Relaxed structures: amorphous Al68La26Ti6 oxide

A learned potential made each cell by melting and quenching, and DFT then relaxed it at 0 K.

A cell of the glass, with its volume free (Al27La11O61Ti2), relaxed in r2SCAN+rVV10:
101
Lattice="10.8452 0 0 0 10.8452 0 0 0 10.8452" pbc="T T T"
O 1.587 5.16 0.09
O 3.718 3.68 0.208
Al 0.818 10.779 0.24
O 1.589 9.235 0.339
O 2.128 1.132 0.557
O 5.162 5.785 0.636
Al 3.288 8.655 0.551
O 6.895 8.723 0.667
Al 5.838 10.308 0.773
Al 6.384 4.541 0.906
O 9.949 5.185 0.954
O 4.717 1.073 1.089
Al 9.821 2.007 1.355
O 0.508 2.882 1.458
Al 0.641 4.611 1.493
O 3.09 7.032 1.493
O 10.647 0.448 1.578
Al 4.292 2.738 1.578
O 10.011 7.741 1.596
O 7.52 5.603 1.651
O 4.577 9.246 1.821
O 6.01 3.165 1.975
Al 9.072 6.316 2.14
O 6.817 0.173 2.198
La 8.874 9.584 2.264
Al 1.561 1.508 2.392
La 5.832 7.303 2.392
Al 6.996 1.86 2.725
O 8.776 2.046 2.813
O 3.087 2.448 2.799
O 2.194 10.757 2.949
O 1.325 5.231 2.969
Al 2.819 6.164 2.975
O 4.161 5.093 3.366
O 7.94 7.567 3.364
La 4.385 0.103 3.669
O 9.745 5.93 3.778
O 0.567 1.822 3.957
Al 9.737 1.406 4.239
O 6.288 1.819 4.346
O 2.186 7.136 4.294
O 9.673 10.466 4.331
Al 0.519 6.266 4.477
Al 5.17 5.332 4.828
Al 8.351 6.471 4.818
O 4.926 7.065 4.844
O 6.948 5.222 4.862
La 1.348 10.286 4.939
La 2.557 3.435 4.993
O 3.57 9.429 5.138
O 2.987 1.206 5.388
Al 3.448 7.751 5.44
O 10.836 7.665 5.63
O 8.885 1.863 5.699
O 0.876 4.977 5.665
Ti 6.798 1.518 6.062
O 4.562 4.339 6.092
O 7.787 7.57 6.116
O 6.894 10.563 6.179
O 9.065 5.2 6.269
Al 7.444 4.641 6.478
La 8.949 9.54 6.555
O 0.069 0.446 6.847
O 5.111 1.404 6.993
Al 10.6 4.767 6.964
O 2.546 7.323 6.974
O 7.141 3.073 7.138
Al 3.267 1.282 7.163
Al 0.765 7.386 7.186
Al 9.729 1.73 7.275
O 2.434 2.844 7.415
Al 6.757 7.299 7.52
O 2.64 10.523 7.618
O 5.054 7.758 7.682
O 10.328 3.281 7.93
O 6.859 5.584 7.869
Al 0.982 10.453 8.139
O 8.588 0.763 8.174
O 0.228 5.996 8.166
O 0.343 8.802 8.165
La 5.379 10.149 8.213
Al 3.637 6.988 8.324
La 5.126 3.544 8.386
O 7.352 8.695 8.481
O 3.668 5.326 8.927
O 3.734 1.552 9.138
O 0.57 0.613 9.489
La 1.665 2.929 9.534
La 8.7 4.728 9.644
Al 8.353 0.594 9.899
O 8.83 7.012 9.932
O 3.154 7.481 9.947
O 6.633 0.182 10.111
Al 8.004 8.546 10.128
O 6.737 3.917 10.177
O 4.221 9.897 10.356
La 0.274 7.35 10.451
O 9.13 9.9 10.49
Al 3.636 0.686 10.627
O 8.944 2.061 10.728
Ti 3.465 5.634 10.796

A cell of the glass, with its volume free (Al28La10O63Ti3), relaxed in r2SCAN+rVV10:
104
Lattice="10.93 0 0 0 10.93 0 0 0 10.93" pbc="T T T"
O 4.239 5.146 0.295
O 7.165 9.873 0.519
Al 5.081 3.611 0.596
O 7.604 1.863 0.728
O 3.539 7.801 0.682
Al 5.028 6.693 0.81
O 9.818 0.13 0.878
O 2.281 3.466 0.974
O 0.421 8.78 1.018
Al 10.828 1.583 1.08
Al 8.102 0.255 1.294
Ti 8.168 3.54 1.393
O 6.661 7.327 1.379
O 4.515 2.207 1.543
La 2.559 10.053 1.545
O 6.48 4.223 1.559
Al 8.309 6.732 1.586
La 2.174 5.93 1.656
O 1.317 1.333 2.062
O 9.711 2.48 2.167
Al 6.814 9.03 2.242
Al 2.904 2.196 2.388
O 8.85 5.284 2.444
O 8.815 8.213 2.452
Al 10.555 8.317 2.456
O 4.512 6.372 2.566
O 4.986 9.371 2.553
O 0.19 6.687 2.907
O 7.527 10.7 2.888
Al 4.092 7.977 3.196
O 2.359 8.275 3.183
O 0.586 4.156 3.423
O 3.333 0.628 3.453
Al 10.519 2.699 3.712
O 3.117 3.428 3.679
Al 10.123 5.338 3.783
La 5.262 4.464 3.945
O 6.806 8.494 4.037
O 0.026 9.001 4.049
La 5.593 0.502 4.054
O 6.734 2.731 4.178
Al 1.127 7.438 4.426
O 2.301 5.968 4.498
O 9.396 3.804 4.558
Al 1.892 4.259 4.626
O 10.908 1.344 4.74
O 4.372 7.597 4.894
O 6.97 5.906 5.01
Al 6.054 7.379 5.093
La 8.793 8.836 5.101
La 1.857 10.56 5.128
Al 7.969 3.193 5.315
O 10.526 6.414 5.302
O 1.99 8.177 5.824
Al 3.352 6.481 5.885
O 8.414 1.653 6.111
O 4.532 5.132 6.118
O 1.274 4.1 6.195
Al 10.085 1.123 6.265
O 6.938 10.223 6.303
O 4.189 10.275 6.262
O 2.501 1.628 6.371
O 5.543 1.645 6.551
O 9.957 10.32 6.562
O 7.836 4.106 6.811
O 6.146 7.722 6.812
Al 7.066 0.893 6.991
Al 3.991 0.996 7.015
Ti 7.347 5.896 6.957
Al 10.332 6.38 7.128
O 8.704 7.172 7.09
Al 5.539 9.384 7.063
Al 1.484 2.788 7.274
O 10.791 2.059 7.558
O 2.924 6.586 7.586
Al 2.023 8.119 7.614
O 1.416 10.116 7.709
O 0.261 7.781 7.795
Al 10.702 9.515 7.933
O 10.037 5.248 8.472
O 7.49 1.111 8.647
La 4.467 5.032 8.641
O 6.807 5.719 8.608
O 3.638 0.829 8.689
La 8.854 2.947 8.774
O 2.227 3.474 8.77
O 5.603 9.544 8.815
O 2.912 8.759 8.983
Al 2.497 10.517 9.198
O 9.749 9.51 9.384
La 7.479 8.151 9.529
O 5.414 3.155 9.875
O 5.358 7.249 10.03
Al 4.267 8.638 10.058
La 5.621 0.837 10.154
Al 9.948 5.574 10.209
Ti 1.375 3.612 10.384
O 1.24 10.781 10.411
O 10.906 2.478 10.49
O 3.901 10.27 10.715
O 8.852 4.24 10.79
O 0.677 5.312 10.762
Al 10.7 9.906 10.78
O 9.048 6.888 10.908

A cell of the glass, with its volume free (Al27La11O61Ti2), relaxed in r2SCAN+rVV10:
101
Lattice="10.9689 0 0 0 10.9689 0 0 0 10.9689" pbc="T T T"
Al 10.828 3.854 0.126
Al 10.051 9.913 0.174
La 3.154 4.72 0.281
O 0.655 5.507 0.383
Ti 10.09 6.586 0.446
O 10.861 8.341 0.509
O 7.278 1.547 0.658
La 6.907 5.631 0.668
O 4.81 6.924 0.722
O 5.167 3.881 0.96
La 2.354 8.415 1.025
Al 3.24 1.281 1.224
Al 8.875 2.518 1.371
O 2.242 10.845 1.505
O 2.354 2.731 1.647
Al 6.18 2.625 1.675
O 7.677 3.765 1.718
O 10.334 10.675 1.773
O 10.568 3.355 1.901
O 9.449 6.3 2.044
O 4.749 1.348 2.107
O 2.891 5.894 2.24
Al 4.464 6.707 2.581
Al 0.952 10.842 2.652
Al 1.041 2.89 2.791
O 8.655 1.53 2.92
O 6.175 6.518 2.996
Al 9.061 10.83 3.012
O 3.761 8.285 3.113
O 8.219 9.336 3.165
O 1.173 9.276 3.387
O 0.858 1.325 3.639
O 6.286 2.583 3.618
La 10.04 7.844 3.695
Al 5.017 1.337 3.865
Al 2.364 5.539 3.897
O 1.512 4.023 4.084
O 1.268 6.86 4.249
Al 2.366 8.297 4.248
Al 7.898 2.3 4.31
La 6.276 8.699 4.346
O 3.995 5.942 4.482
O 5.553 10.779 4.48
O 9.886 10.873 4.58
O 8.54 3.853 4.663
La 6.615 5.168 4.852
O 4.206 1.863 5.303
O 8.709 6.533 5.252
Al 0.255 0.841 5.395
La 10.403 4.599 5.531
O 1.729 10.869 5.74
O 7.835 1.581 5.919
O 3.047 8.374 5.884
O 10.015 8.595 6.008
Al 9.11 10.13 6.003
O 0.195 2.464 6.091
O 5.783 7.121 6.201
O 7.452 9.693 6.211
La 2.701 3.051 6.306
Al 4.06 6.321 6.317
O 2.367 5.493 6.516
O 4.959 4.743 6.67
La 5.859 0.352 6.85
Al 9.092 7.341 6.881
Ti 2.465 9.802 6.921
O 10.28 0.009 7.053
Al 7.843 2.42 7.503
O 10.322 6.087 7.575
O 9.002 3.711 7.679
O 6.161 2.65 7.81
O 7.845 6.374 7.813
O 3.846 10.484 7.907
O 1.94 1.569 8.01
Al 6.079 6.732 8.014
O 1.21 8.947 7.976
O 4.175 6.977 8.143
Al 10.577 9.657 8.226
Al 5.234 4.043 8.269
La 1.628 6.612 8.308
O 9.139 8.61 8.374
Al 9.027 5.246 8.545
O 8.242 1.179 8.678
La 10.606 1.817 8.685
O 3.64 3.611 8.864
O 5.972 5.302 9.236
O 6.208 8.036 9.297
O 5.954 0.064 9.423
Al 2.601 2.314 9.39
Al 4.285 10.709 9.636
Al 7.882 8.522 9.671
O 10.816 10.558 9.722
Al 4.468 7.606 9.946
O 1.247 3.239 10.073
Al 7.439 0.597 10.156
O 9.526 4.968 10.205
O 2.748 6.903 10.246
O 3.485 1.17 10.416
O 3.88 9.238 10.43
O 8.311 10.005 10.635
O 8.455 7.232 10.672
O 9.749 2.386 10.796

A cell of the glass, with its volume free (Al28La10O63Ti3), relaxed in r2SCAN+rVV10:
104
Lattice="10.8833 0 0 0 10.8833 0 0 0 10.8833" pbc="T T T"
O 0.724 4.874 0.054
O 4.842 8.962 0.243
Ti 2.935 9.13 0.216
O 6.099 5.95 0.299
Al 9.839 4.463 0.367
O 3.437 4.763 0.491
O 1.007 9.549 0.554
La 7.775 7.555 0.687
O 2.176 2.338 0.904
Al 1.946 4.067 1.081
O 9.499 0.294 1.292
O 9.617 2.95 1.305
La 0.681 7.085 1.344
O 3.618 10.84 1.26
La 5.543 2.016 1.603
O 9.617 5.658 1.741
O 6.52 10.584 1.835
Al 5.049 9.596 1.947
Al 0.047 10.293 1.867
Al 2.549 1.097 2.112
La 4.451 5.932 2.104
O 2.855 8.176 2.215
Al 8.101 0.199 2.409
O 5.775 7.972 2.477
O 10.396 8.762 2.487
O 1.722 4.926 2.642
O 1.124 0.402 2.822
O 7.66 1.847 2.797
Al 8.801 3.156 2.84
O 7.719 4.54 3.153
O 3.613 1.783 3.319
Al 9.064 5.721 3.426
O 5.197 3.868 3.452
O 8.175 7.307 3.456
O 4.315 9.927 3.544
O 8.701 10.157 3.757
O 10.059 4.085 3.942
Al 9.558 8.36 3.937
Al 6.563 7.744 4.021
Ti 2.97 8.636 3.999
Al 0.723 5.118 4.052
O 10.565 6.618 4.071
Al 4.517 2.619 4.648
Al 6.62 4.557 4.556
O 5.919 6.218 4.716
O 3.444 7.045 4.697
O 1.394 9.031 4.702
Al 5.145 10.29 5.043
O 5.588 1.091 5.145
O 6.408 9.083 5.099
La 1.74 0.655 5.355
Al 9.021 10.395 5.459
O 8.503 2.338 5.582
O 8.196 5.063 5.646
Al 9.623 3.657 5.713
O 1.385 5.223 5.653
O 9.372 8.635 5.674
O 3.189 2.773 5.827
O 5.948 3.402 5.754
O 10.527 0.164 5.913
O 0.353 2.81 5.927
Al 4.583 6.493 5.92
O 3.699 9.813 5.955
Al 6.975 1.688 6.182
Al 1.816 3.688 6.44
La 0.708 7.57 6.444
O 7.824 0.083 6.623
O 4.198 5.142 6.944
O 5.239 7.622 7.056
Al 8.294 5.34 7.435
Al 3.98 8.862 7.444
O 9.676 4.21 7.489
La 7.256 8.761 7.486
O 1.598 0.977 7.643
Ti 5.359 3.823 7.599
O 2.672 7.711 7.638
La 10.092 1.414 7.789
O 6.491 2.168 7.849
O 8.764 6.948 7.948
O 1.641 3.842 8.216
O 6.763 4.916 8.327
O 5.102 9.848 8.342
O 10.788 8.937 8.502
O 0.387 6.169 8.62
Al 0.061 4.419 8.814
O 4.306 3.411 8.927
La 2.957 5.758 9.11
Al 10.074 7.397 9.073
La 2.753 1.588 9.382
Al 6.841 1.811 9.543
O 2.535 9.996 9.52
O 8.448 1.216 9.708
Al 0.728 9.942 9.681
O 10.234 3.157 9.824
O 7.245 9.049 9.837
O 0.197 0.704 9.959
Al 5.744 9.957 9.955
Al 6.953 4.81 10.17
O 8.63 5.281 10.23
O 5.598 0.803 10.277
O 2.526 7.442 10.636
O 6.657 3.172 10.677
O 9.879 7.713 10.736
Al 9.763 1.625 10.843

A cell of the glass, with its volume free (Al27La11O61Ti2), relaxed in r2SCAN+rVV10:
101
Lattice="10.9176 0 0 0 10.9176 0 0 0 10.9176" pbc="T T T"
O 2.772 6.588 0.016
O 3.501 9.742 0.24
O 3.304 1.39 0.652
O 5.306 7.746 0.739
O 5.267 5.272 0.91
La 1.123 0.114 1.139
La 0.723 4.442 1.232
Al 4.065 6.541 1.228
O 10.295 6.584 1.166
Al 4.916 9.325 1.222
O 6.035 10.651 1.266
Al 7.734 0.146 1.633
O 0.274 2.18 1.66
O 7.906 1.905 1.935
La 7.233 4.342 1.924
O 1.328 8.709 1.996
O 9.583 0.019 2.199
O 5.292 3.038 2.343
Al 9.603 1.999 2.369
Al 0.24 7.4 2.402
O 2.801 4.398 2.454
La 4.447 0.85 2.787
O 3.447 7.109 2.805
O 9.445 3.837 2.858
O 4.406 9.356 2.938
O 0.959 5.995 3.095
O 7.465 6.462 3.216
Al 2.65 8.978 3.218
O 2.242 10.851 3.296
Al 4.127 3.781 3.393
O 7.518 10.307 3.434
Al 2.585 5.81 3.712
O 10.127 7.931 3.747
Ti 9.294 10.766 4.104
O 9.805 1.643 4.156
O 4.422 5.244 4.275
Al 8.724 6.995 4.305
La 5.627 7.382 4.36
O 3.57 2.551 4.535
Ti 9.611 3.723 4.675
O 5.673 1.014 4.845
O 2.003 8.373 4.782
O 0.482 3.577 4.959
O 10.745 10.169 5.026
Al 6.717 10.587 5.014
La 1.29 1.283 5.145
Al 0.264 8.478 5.102
O 9.209 5.508 5.172
O 2.227 5.797 5.533
O 8.14 8.164 5.483
O 8.249 0.128 5.756
O 8.175 3.319 5.814
O 5.73 9.398 5.754
Al 4.481 1.761 5.869
O 6.486 5.781 6.127
Al 1.245 4.52 6.254
O 3.218 0.666 6.405
O 0.282 7.442 6.493
Al 8.071 5.256 6.632
Al 2.26 7.515 6.562
O 4.102 7.502 6.554
La 4.39 4.992 6.734
O 5.462 2.769 6.923
O 2.312 3.383 7.042
O 10.622 1.179 7.185
Al 7.192 2.761 7.175
Al 8.107 8.238 7.24
Al 9.08 0.375 7.295
Al 5.106 8.793 7.266
O 10.868 4.735 7.41
O 1.952 9.111 7.467
O 8.786 6.627 7.637
Al 2.889 10.539 7.738
Al 10.575 6.415 7.785
O 6.542 8.166 8.044
O 7.749 4.204 8.112
O 8.92 9.675 8.084
O 7.807 1.391 8.153
O 2.166 6.478 8.158
O 4.34 9.842 8.445
La 0.805 2.602 8.737
O 4.52 5.215 9.113
O 2.342 0.482 9.191
Al 2.817 5.555 9.494
O 10.729 6.907 9.457
Al 8.448 3.947 9.74
O 5.311 1.168 9.774
Al 7.052 1.287 9.832
La 1.649 8.465 9.76
La 6.339 6.721 9.856
Al 9.074 9.684 9.925
O 10.071 3.476 10.095
O 2.193 4.041 10.148
Al 3.853 0.261 10.166
O 7.137 2.974 10.433
O 8.351 8.169 10.423
O 10.762 9.841 10.372
O 8.227 5.479 10.63
Al 9.43 6.819 10.632
O 8.112 0.1 10.651
La 4.493 3.26 10.799

A cell of the glass, with its volume free (Al28La10O61Ti2), relaxed in r2SCAN+rVV10:
101
Lattice="10.8114 0 0 0 10.8114 0 0 0 10.8114" pbc="T T T"
O 5.198 7.675 0.113
O 10.551 9.3 0.096
O 6.697 1.528 0.154
La 1.301 4.655 0.164
Al 2.769 1.484 0.412
O 8.052 6.808 0.877
O 4.234 0.712 1.003
O 9.639 4.379 1.004
O 1.071 6.875 1.202
O 10.154 1.158 1.377
O 5.967 3.733 1.43
Al 5.558 1.921 1.5
Al 10.24 10.153 1.643
O 1.858 2.455 1.662
O 3.259 4.928 1.651
O 8.446 9.894 1.693
Al 5.11 7.875 1.831
O 5.941 9.285 2.353
O 3.532 8.211 2.462
O 1.074 10.667 2.514
Al 3 3.519 2.623
O 5.773 6.408 2.616
Al 0.565 1.633 2.667
Al 9.588 4.443 2.783
Al 6.301 4.732 2.806
Al 0.631 7.201 2.835
Al 7.159 10.459 2.75
O 4.274 2.376 2.92
O 10.498 8.73 2.941
O 6.339 1.189 2.999
La 3.625 10.298 3.213
O 10.533 3.097 3.316
O 10.17 6.024 3.319
La 8.146 7.543 3.259
O 7.947 4.648 3.441
Al 0.464 9.994 4.133
O 2.604 4.121 4.228
O 1.67 6.899 4.177
O 9.976 0.611 4.269
O 1.428 1.655 4.336
Al 5.425 2.372 4.328
O 7.62 9.762 4.304
O 5.673 4.192 4.361
La 3.832 6.297 4.361
O 2.011 9.868 4.878
Al 10.524 2.291 5.13
Al 7.683 3.999 5.207
Al 8.948 10.349 5.198
O 6.994 2.345 5.301
Al 2.474 2.701 5.269
O 7.37 7.145 5.44
O 4.187 8.425 5.36
O 4.065 1.929 5.53
O 9.408 3.706 5.463
O 10.234 9.196 5.488
La 0.545 5.409 5.581
O 1.06 3.224 6.232
Al 2.756 9.049 6.195
O 5.668 0.268 6.479
Al 7.064 1.267 6.633
O 2.829 5.65 6.649
O 8.267 10.785 6.737
O 10.341 1.433 6.814
O 7.419 4.816 6.838
O 9.845 6.748 6.82
La 6.051 8.774 6.776
Al 8.101 6.489 6.913
O 1.556 7.918 6.891
Al 10.652 8.305 6.949
Al 4.103 0.885 7.101
O 3.239 10.207 7.418
O 2.772 2.178 7.745
Al 9.564 0.26 8.002
Ti 0.845 2.302 7.961
O 7.22 2.203 8.129
Ti 2.736 6.758 8.055
O 4.235 7.68 8.111
O 7.511 7.481 8.225
O 10.361 9.468 8.224
Al 6.946 3.968 8.328
O 5.221 4.085 8.699
O 4.849 1.286 8.758
Al 4.013 2.829 8.868
O 0.083 0.911 9.116
O 0.252 3.514 9.078
O 6.129 9.887 9.16
O 8.372 0.295 9.351
Al 6.547 0.817 9.355
O 1.698 8.411 9.52
O 2.749 5.719 9.575
Al 0.761 10.074 9.583
O 7.876 4.537 9.701
La 3.947 9.473 9.854
O 10.227 6.464 9.959
La 7.891 8.701 10.196
O 2.108 0.124 10.375
O 3.207 2.982 10.38
La 9.035 2.241 10.567
Al 0.492 7.682 10.599
La 4.882 5.356 10.739
Al 8.876 5.601 10.714
